Relaxed surfaces of Ga2SSe (P63mc)

Miller indices refer to the conventional cell with roughly a = 3.7 Å, c = 15.7 Å. A slab's termination, or an adsorbate's site, needn't be the most stable one. Unless it was free, the lattice is the bulk crystal's, which may come from another functional.

A (0001) slab (4 Ga, 2 S and 2 Se atoms), relaxed in r2SCAN+rVV10 with the first 4 atoms held:
8
Lattice="3.6678 0 0 -1.8339 3.1764 0 0 0 26.5206" pbc="T T F"
Ga 1.834 1.059 10.438
Se 0 2.118 11.631
S 1.834 1.059 14.889
Ga 0 2.118 15.923
S 0 2.118 6.972
Ga 1.834 1.059 8.003
Ga 0 2.118 18.357
Se 1.834 1.059 19.553

A (11-20) slab (28 Ga, 14 S and 14 Se atoms), relaxed in r2SCAN+rVV10:
56
Lattice="6.3527 0 0 0 15.8384 0 0 0 24.9433" pbc="T T F"
Se 1.227 6.257 6.661
Se 5.126 14.177 6.661
S 1.119 1.6 7.057
S 5.234 9.519 7.057
Ga 5.669 5.163 7.297
Ga 0.683 13.082 7.297
Ga 5.654 2.727 7.47
Ga 0.699 10.646 7.47
Ga 2.134 5.189 8.652
Se 4.237 6.445 8.724
Ga 4.219 13.108 8.652
Se 2.116 14.364 8.724
Ga 2.128 2.746 8.762
Ga 4.225 10.665 8.762
S 4.217 1.651 8.891
S 2.136 9.57 8.891
Ga 5.3 5.238 10.626
Se 1.088 6.386 10.57
Ga 1.053 13.157 10.626
Se 5.265 14.305 10.57
S 1.068 1.785 10.673
Ga 5.3 2.785 10.683
S 5.285 9.704 10.673
Ga 1.053 10.704 10.683
S 4.223 1.753 12.472
Ga 2.111 2.827 12.472
Ga 2.118 5.25 12.472
Se 4.251 6.442 12.472
S 2.13 9.673 12.472
Ga 4.241 10.746 12.472
Ga 4.235 13.17 12.472
Se 2.102 14.361 12.472
S 1.068 1.785 14.27
Ga 5.3 2.785 14.26
Ga 5.3 5.238 14.317
S 5.285 9.704 14.27
Ga 1.053 10.704 14.26
Ga 1.053 13.157 14.317
Se 1.088 6.386 14.373
Se 5.265 14.305 14.373
S 4.217 1.651 16.052
S 2.136 9.57 16.052
Ga 2.128 2.746 16.181
Se 4.237 6.445 16.219
Ga 4.225 10.665 16.181
Se 2.116 14.364 16.219
Ga 2.134 5.189 16.292
Ga 4.219 13.108 16.292
Ga 5.654 2.727 17.473
Ga 0.699 10.646 17.473
Ga 5.669 5.163 17.646
Ga 0.683 13.082 17.646
S 1.119 1.6 17.886
S 5.234 9.519 17.886
Se 1.227 6.257 18.282
Se 5.126 14.177 18.282

A (10-13) slab (32 Ga, 16 S and 16 Se atoms), relaxed in r2SCAN+rVV10 with the first 20 atoms held:
64
Lattice="7.3355 0 0 1.8339 18.484 0 0 0 24.8825" pbc="T T F"
S 1.834 7.711 10.52
S 5.502 7.711 10.52
Ga 3.668 2.259 10.946
Ga 7.336 2.259 10.946
Ga 3.668 8.051 11.96
Ga 7.336 8.051 11.96
Ga 3.668 17.02 12.413
Ga 7.336 17.02 12.413
Se 1.834 2.736 12.469
Se 5.502 2.736 12.469
S 1.834 15.588 12.788
S 5.502 15.588 12.788
Se 1.834 11.705 12.923
Se 5.502 11.705 12.923
S 3.668 6.073 13.241
S 7.336 6.073 13.241
Ga 3.668 10.136 13.215
Ga 7.336 10.136 13.215
Ga 1.834 0.621 13.668
Ga 5.502 0.621 13.668
Se 1.833 12.678 6.227
Se 5.501 12.676 6.227
Ga 5.501 2.73 7.424
S 3.778 0.354 7.451
S 7.225 0.354 7.451
Ga 1.833 1.407 7.524
Ga 3.667 12.014 7.485
Ga 7.335 12.014 7.485
S 3.667 9.645 7.878
S 7.336 9.645 7.878
Ga 1.827 3.562 8.623
Ga 1.834 9.706 9.299
Ga 5.501 9.706 9.297
Se 3.839 4.253 9.526
Se 7.151 4.253 9.527
Ga 3.684 0.12 9.743
Ga 7.319 0.12 9.743
Se 3.667 13.197 9.748
Se 7.335 13.197 9.747
S 3.667 17.176 10.115
S 7.335 17.168 10.103
Ga 1.833 11.804 10.462
Ga 5.501 11.803 10.46
Ga 1.834 6.148 14.677
Ga 5.502 6.208 14.656
Ga 1.902 15.238 15.075
Ga 5.457 15.229 15.103
Se 3.674 0.91 15.25
Se 7.329 0.93 15.248
Ga 5.5 8.502 15.497
S 3.669 13.926 15.522
Ga 1.833 8.446 15.557
S 7.35 14.02 15.598
Se 3.65 10.034 15.788
Se 7.351 10.033 15.789
S 1.844 4.355 15.973
S 5.504 4.645 16.225
Ga 1.897 17.306 16.531
Ga 5.455 17.265 16.548
Ga 3.695 3.266 17.212
Ga 7.317 3.285 17.171
Se 7.344 17.295 18.009
Ga 7.941 14.605 18.097
Se 3.667 17.476 18.056

A (10-13) slab (32 Ga, 16 S and 16 Se atoms), relaxed in r2SCAN+rVV10 with the first 20 atoms held:
64
Lattice="7.3355 0 0 1.8339 18.484 0 0 0 24.8825" pbc="T T F"
S 1.834 7.711 10.52
S 5.502 7.711 10.52
Ga 3.668 2.259 10.946
Ga 7.336 2.259 10.946
Ga 3.668 8.051 11.96
Ga 7.336 8.051 11.96
Ga 3.668 17.02 12.413
Ga 7.336 17.02 12.413
Se 1.834 2.736 12.469
Se 5.502 2.736 12.469
S 1.834 15.588 12.788
S 5.502 15.588 12.788
Se 1.834 11.705 12.923
Se 5.502 11.705 12.923
S 3.668 6.073 13.241
S 7.336 6.073 13.241
Ga 3.668 10.136 13.215
Ga 7.336 10.136 13.215
Ga 1.834 0.621 13.668
Ga 5.502 0.621 13.668
Se 1.834 12.67 6.221
Se 5.501 12.669 6.22
S 3.782 0.373 7.45
S 7.221 0.373 7.449
Ga 1.834 1.414 7.516
Ga 5.502 2.724 7.475
Ga 3.668 12.013 7.49
Ga 7.335 12.013 7.489
S 3.667 9.644 7.875
S 7.336 9.644 7.875
Ga 1.834 3.572 8.61
Ga 1.834 9.707 9.298
Ga 5.502 9.706 9.297
Se 3.849 4.252 9.515
Se 7.155 4.252 9.515
Ga 3.685 0.117 9.749
Ga 7.32 0.118 9.748
Se 3.668 13.194 9.743
Se 7.336 13.195 9.742
S 3.668 17.178 10.105
S 7.337 17.167 10.094
Ga 1.833 11.801 10.463
Ga 5.502 11.8 10.461
Ga 1.834 6.167 14.679
Ga 5.502 6.219 14.658
Ga 5.455 15.239 15.111
Ga 1.907 15.252 15.084
Se 3.674 0.926 15.246
Se 7.329 0.955 15.239
Ga 1.836 8.469 15.544
Ga 5.5 8.517 15.488
S 3.669 13.93 15.526
S 7.352 14.031 15.608
Se 7.35 10.05 15.787
Se 3.654 10.053 15.786
S 1.831 4.419 16.033
S 5.499 4.694 16.263
Ga 1.9 17.324 16.522
Ga 5.452 17.277 16.549
Ga 3.694 3.276 17.175
Ga 7.306 3.291 17.199
Se 7.346 17.328 18.004
Ga 7.932 14.639 18.101
Se 3.665 17.506 18.055

A (10-17) slab (24 Ga, 12 S and 12 Se atoms), relaxed in r2SCAN+rVV10 with the first 24 atoms held:
48
Lattice="3.6678 0 0 1.8339 27.2989 0 0 0 28.4868" pbc="T T F"
Ga 1.834 26.59 12.112
S 1.834 11.047 12.191
Ga 1.834 3.29 12.252
Se 1.834 18.926 12.302
Ga 3.668 12.51 12.419
S 1.834 24.266 12.499
Se 3.668 4.845 12.61
Ga 1.834 16.509 12.559
S 3.668 8.46 14.034
Ga 3.668 24.003 13.955
Ga 3.668 0.703 14.095
Se 3.668 16.339 14.145
Ga 1.834 9.922 14.262
S 3.668 21.678 14.342
Ga 3.668 13.922 14.402
Se 1.834 2.258 14.452
Ga 1.834 21.416 15.798
S 1.834 5.873 15.877
Ga 3.668 25.415 15.937
Se 1.834 13.752 15.988
Ga 3.668 7.335 16.105
Ga 1.834 11.335 16.245
S 1.834 19.091 16.184
Se 1.834 26.97 16.295
S 1.834 4.939 7.297
Ga 3.668 4.425 8.429
S 1.834 15.939 8.374
Ga 3.668 17.379 8.618
S 3.668 2.132 8.922
Ga 1.834 1.842 10.323
Se 1.834 7.577 10.389
S 3.668 13.595 10.366
Ga 3.668 6.159 10.541
Ga 1.834 15.068 10.552
S 3.668 26.816 10.666
Ga 3.668 18.173 10.902
Ga 3.668 18.823 17.604
S 3.668 3.227 17.704
Ga 1.834 4.486 17.763
Ga 1.834 22.838 17.829
Se 3.668 11.113 17.85
Ga 3.668 8.671 18.114
Se 3.668 24.413 18.177
Ga 3.668 20.748 19.041
Se 1.834 8.331 19.665
Ga 1.834 5.892 20.02
Se 1.834 21.797 20.196
Se 3.668 5.212 21.271
